Relaxed point defects in ZnSiN2 (Pna21)

Each is one defect in a periodic cell, named by the atoms that it adds and removes. Nearby atoms may have rearranged, and its site needn't be the most stable one. Unless it was free, the lattice is the bulk crystal's, which may come from another functional.

B in place of one Si atom (BN32Si15Zn16, charge +3), loosely relaxed in HSE06:
64
Lattice="-5.2348 -6.2537 5.0219 5.2348 -6.2537 5.0219 -5.2348 6.2537 5.0219" pbc="T T T"
N 0.559 -2.252 2.111
N -2.089 -0.997 2.078
Si -0.478 -1.006 2.671
N -2.909 -2.49 4.24
N -0.297 -0.672 4.348
N 2.081 -5.324 4.537
N -3.264 -5.211 4.468
N -0.579 -4.104 4.537
N -3.205 0.98 4.525
B -4.679 -5.036 4.73
Zn 0.519 -2.477 4.94
Zn -2.293 -0.738 4.946
Si 0.375 -5.486 5.007
Si -2.242 -3.881 4.995
Si 3.062 -3.947 5.006
Zn -4.788 -2.285 4.999
Si -4.872 0.782 5.002
Si -2.242 2.35 4.996
Zn -4.731 3.764 5.136
N -5.142 -6.155 5.566
N 0.289 -5.643 6.735
N 2.953 -3.759 6.738
N -2.341 -3.745 6.732
N -4.942 0.598 6.731
N -2.324 2.512 6.725
N -5.108 -5.834 6.784
N 0.541 -8.433 7.022
N -2.08 -7.199 7.024
N -4.654 -2.17 7.039
N -7.282 -0.961 7.042
Si -0.398 -0.863 6.965
N 0.579 -2.21 7.067
N -2.055 -0.949 7.059
Si -2.973 -8.616 7.537
Si 2.183 -8.639 7.533
Si -0.388 -7.038 7.502
Zn 2.154 -5.46 7.523
Zn -0.444 -3.935 7.525
Zn -5.658 -3.837 7.512
Si -2.999 -2.356 7.526
Si -5.611 -0.783 7.519
Zn -3.073 0.807 7.51
Zn -5.722 2.26 7.524
Zn -2.881 -5.457 7.558
N -0.303 -6.852 9.232
N -2.841 -8.801 9.261
N -8.172 -2.494 9.257
N -2.879 -2.487 9.258
N -5.541 -0.615 9.251
N -0.479 -10.33 9.498
N -3.184 -5.291 9.524
N -5.812 -4.089 9.512
N -0.577 -4.064 9.56
Zn -2.163 -7.044 10.028
Si -4.841 -5.441 9.981
Si -2.244 -3.899 10.04
Zn -4.824 -2.345 10.009
Zn -7.456 -0.731 10.001
Zn -2.371 -0.803 10.146
N -4.935 -5.627 11.722
N -2.358 -3.757 11.764
Si -2.963 -8.606 12.542
Zn -3.042 -5.503 12.491
Zn -5.685 -3.884 12.474

B in place of one Si atom (BN32Si15Zn16, charge +2, atomic moments summing to 0.7 μB), loosely relaxed in HSE06:
64
Lattice="-5.2348 -6.2537 5.0219 5.2348 -6.2537 5.0219 -5.2348 6.2537 5.0219" pbc="T T T"
N 0.588 -2.136 2.033
N -2.036 -0.961 2.027
Si -0.372 -0.746 2.481
N -2.907 -2.517 4.241
N -0.28 -0.587 4.216
N -0.513 -4.066 4.529
N 2.076 -5.301 4.555
N -3.184 0.959 4.554
Si 0.413 -5.476 5.049
Zn 0.564 -2.261 4.965
Zn -2.161 -0.688 5.012
Si -4.849 0.775 5.039
Si -2.227 2.34 5.034
Si 3.01 -3.906 5.054
Zn -4.804 -2.339 5.06
Zn -4.766 3.833 5.052
Si -1.948 -3.515 5.154
B -5.053 -5.206 5.322
N -5.013 -5.545 6.74
N 0.299 -5.635 6.768
N -2.312 -3.716 6.771
N 2.898 -3.742 6.771
N -4.939 0.627 6.771
N -2.31 2.521 6.764
N -2.047 -7.178 7.042
N 0.585 -2.208 6.993
N 0.569 -8.437 7.089
N -4.657 -2.148 7.095
N -2.033 -0.957 7.068
N -7.287 -0.946 7.076
Si -0.347 -0.819 7.412
Si -2.973 -8.588 7.527
Si 2.244 -8.599 7.51
Si -0.366 -7.032 7.545
Zn -3.083 -5.479 7.492
Zn 2.191 -5.476 7.534
Si -5.615 -0.758 7.547
Zn -3.049 0.801 7.534
Zn -5.661 2.369 7.488
Zn -0.383 -3.924 7.58
Zn -5.707 -3.846 7.575
Si -3.004 -2.309 7.582
N -0.099 -0.613 9.163
N -2.841 -8.763 9.254
N -0.276 -6.872 9.279
N -8.158 -2.542 9.257
N -2.861 -2.471 9.303
N -5.555 -0.577 9.286
N -9.469 0.219 9.409
N -3.183 -5.277 9.536
N -0.566 -4.085 9.588
N -5.796 -4.045 9.58
N -0.538 -10.37 9.678
Zn -2.157 -7.005 10.037
Si -4.853 -5.435 10.009
Zn -2.108 -0.728 10.047
Si -2.237 -3.908 10.055
Zn -4.779 -2.332 10.065
Zn -7.377 -0.913 10.058
N -4.965 -5.639 11.728
N -2.345 -3.779 11.808
Si -2.992 -8.606 12.549
Zn -3.108 -5.524 12.486
Zn -5.664 -3.936 12.619

B in place of one Si atom (BN32Si15Zn16, charge +1), relaxed in HSE06:
64
Lattice="-5.2348 -6.2537 5.0219 5.2348 -6.2537 5.0219 -5.2348 6.2537 5.0219" pbc="T T T"
N 0.596 -2.188 2.047
N -2.025 -0.954 2.045
Si -0.336 -0.759 2.459
N -0.231 -0.614 4.208
N -2.895 -2.52 4.25
N 1.956 -5.363 4.543
N -3.274 -5.316 4.616
N -0.603 -4.081 4.577
N -3.177 0.944 4.555
Si 0.316 -5.493 5.042
Si 2.952 -4.058 5.017
Zn 0.451 -2.354 5.034
Zn -2.101 -0.766 5
Si -4.852 0.784 5.034
Si -2.2 2.324 5.011
B -4.706 -5.483 5.147
Si -2.284 -3.939 5.053
Zn -4.603 -2.108 5.103
Zn -4.678 3.691 5.125
N -4.893 -5.641 6.664
N 2.907 -3.75 6.73
N -2.307 2.495 6.742
N 0.271 -5.633 6.777
N -2.33 -3.72 6.775
N -4.965 0.612 6.762
N 0.579 -8.425 7.078
N -2.04 -7.223 7.079
N -4.657 -2.166 7.074
N -7.292 -0.952 7.063
N -2.044 -0.921 7.069
N 0.545 -2.094 7.18
Si -2.954 -8.623 7.541
Si 2.256 -8.598 7.533
Si -0.379 -7.038 7.54
Zn -3.054 -5.477 7.51
Zn 2.172 -5.485 7.535
Zn -5.644 -3.944 7.468
Zn -0.45 -3.881 7.527
Si -0.392 -0.64 7.513
Zn -3.086 0.785 7.52
Si -2.971 -2.327 7.556
Si -5.635 -0.779 7.553
Zn -5.691 2.339 7.569
N -2.819 -8.85 9.271
N -0.293 -6.86 9.276
N -8.132 -2.525 9.271
N -2.875 -2.496 9.286
N -5.572 -0.633 9.283
N -0.479 0.003 9.251
N -0.654 -10.945 9.412
N -3.15 -5.299 9.549
N -5.782 -4.08 9.519
N -0.563 -4.082 9.571
Zn -2.183 -7.053 10.048
Si -4.816 -5.455 9.996
Zn -4.797 -2.348 10.037
Si -2.233 -3.912 10.058
Zn -7.457 -0.763 10.06
Zn -2.197 -0.774 10.075
N -4.914 -5.591 11.713
N -2.326 -3.747 11.79
Zn -5.631 -3.896 12.53
Si -2.992 -8.589 12.56
Zn -3.077 -5.465 12.615

B in place of one Si atom (BN32Si15Zn16, atomic moments summing to 0.7 μB), loosely relaxed in HSE06:
64
Lattice="-5.2348 -6.2537 5.0219 5.2348 -6.2537 5.0219 -5.2348 6.2537 5.0219" pbc="T T T"
N 0.578 -2.183 2.035
N -2.04 -0.955 2.035
Si -0.354 -0.758 2.459
N -2.909 -2.513 4.245
N -0.264 -0.604 4.209
N 2.021 -5.322 4.55
N -3.297 -5.302 4.599
N -0.606 -4.092 4.555
N -3.185 0.952 4.553
Si 0.35 -5.479 5.026
Si 2.995 -3.97 5.036
Si -2.295 -3.94 5.033
Zn 0.435 -2.352 5.01
Zn -4.758 -2.332 5.019
Zn -2.148 -0.776 5.009
Si -4.857 0.788 5.028
Si -2.231 2.345 5.017
Zn -4.788 3.915 5.026
B -4.809 -5.483 5.065
N -4.933 -5.647 6.639
N 0.277 -5.64 6.762
N -2.335 -3.727 6.763
N 2.9 -3.741 6.756
N -4.957 0.612 6.758
N -2.316 2.506 6.754
N 0.567 -8.429 7.066
N -2.049 -7.213 7.067
N -4.665 -2.172 7.051
N 0.561 -2.146 7.095
N -7.293 -0.946 7.061
N -2.035 -0.935 7.078
Si -2.982 -8.607 7.535
Si 2.243 -8.594 7.529
Si -0.386 -7.039 7.536
Zn -3.091 -5.475 7.484
Zn 2.174 -5.484 7.53
Zn -5.65 -3.949 7.473
Zn -0.453 -3.897 7.522
Si -2.988 -2.333 7.541
Si -5.626 -0.784 7.536
Si -0.364 -0.722 7.543
Zn -3.068 0.782 7.523
Zn -5.689 2.349 7.534
N -2.869 -8.805 9.271
N -0.29 -6.87 9.273
N -8.15 -2.509 9.272
N -2.894 -2.499 9.274
N -5.547 -0.62 9.27
N -0.257 -0.432 9.293
N -3.18 -5.294 9.547
N -5.803 -4.074 9.539
N -0.546 -10.534 9.584
N -0.568 -4.07 9.571
Zn -2.19 -7.031 10.038
Si -4.848 -5.457 10.017
Si -2.243 -3.91 10.045
Zn -4.802 -2.346 10.032
Zn -2.146 -0.764 10.043
Zn -7.468 -0.738 10.04
N -4.939 -5.619 11.745
N -2.339 -3.743 11.779
Si -2.995 -8.59 12.559
Zn -3.087 -5.461 12.613
Zn -5.652 -3.913 12.564

B in place of one Si atom (BN32Si15Zn16, charge -1), relaxed in HSE06:
64
Lattice="-5.2348 -6.2537 5.0219 5.2348 -6.2537 5.0219 -5.2348 6.2537 5.0219" pbc="T T T"
N 0.577 -2.182 2.039
N -2.047 -0.957 2.033
Si -0.358 -0.755 2.453
N -2.908 -2.507 4.245
N -0.267 -0.603 4.207
N -3.311 -5.299 4.589
N 2.031 -5.303 4.553
N -0.61 -4.094 4.555
N -3.181 0.952 4.553
B -4.872 -5.474 5.024
Si 0.361 -5.472 5.025
Si -2.307 -3.939 5.025
Si 3.04 -3.949 5.024
Zn -4.817 -2.412 5.011
Zn 0.44 -2.352 5.01
Zn -2.154 -0.786 5.016
Si -4.854 0.785 5.025
Si -2.229 2.346 5.018
Zn -4.793 3.973 5.003
N -4.953 -5.643 6.633
N 0.278 -5.64 6.761
N -2.338 -3.73 6.76
N 2.897 -3.744 6.756
N -4.952 0.615 6.759
N -2.318 2.508 6.752
N 0.566 -8.43 7.063
N -2.049 -7.212 7.065
N -4.661 -2.164 7.066
N 0.567 -2.157 7.073
N -7.288 -0.948 7.059
N -2.03 -0.944 7.076
Si -2.986 -8.607 7.534
Si 2.239 -8.595 7.533
Si -0.382 -7.04 7.538
Zn -3.114 -5.475 7.472
Zn 2.18 -5.481 7.524
Zn -5.653 -3.947 7.467
Zn -0.451 -3.894 7.525
Si -2.99 -2.332 7.54
Si -5.619 -0.784 7.537
Zn -3.056 0.779 7.531
Zn -5.685 2.354 7.53
Si -0.357 -0.742 7.584
N -2.876 -8.793 9.268
N -0.28 -6.872 9.273
N -8.132 -2.514 9.265
N -2.894 -2.501 9.274
N -5.544 -0.614 9.272
N -0.235 -0.509 9.307
N -5.799 -4.08 9.548
N -0.523 -10.434 9.609
N -3.182 -5.294 9.551
N -0.562 -4.072 9.577
Zn -2.18 -7.031 10.033
Si -4.85 -5.465 10.029
Si -2.237 -3.908 10.043
Zn -4.8 -2.347 10.036
Zn -2.114 -0.751 10.027
Zn -7.481 -0.73 10.033
N -4.946 -5.633 11.757
N -2.34 -3.745 11.778
Si -2.993 -8.597 12.555
Zn -3.094 -5.464 12.615
Zn -5.664 -3.934 12.614
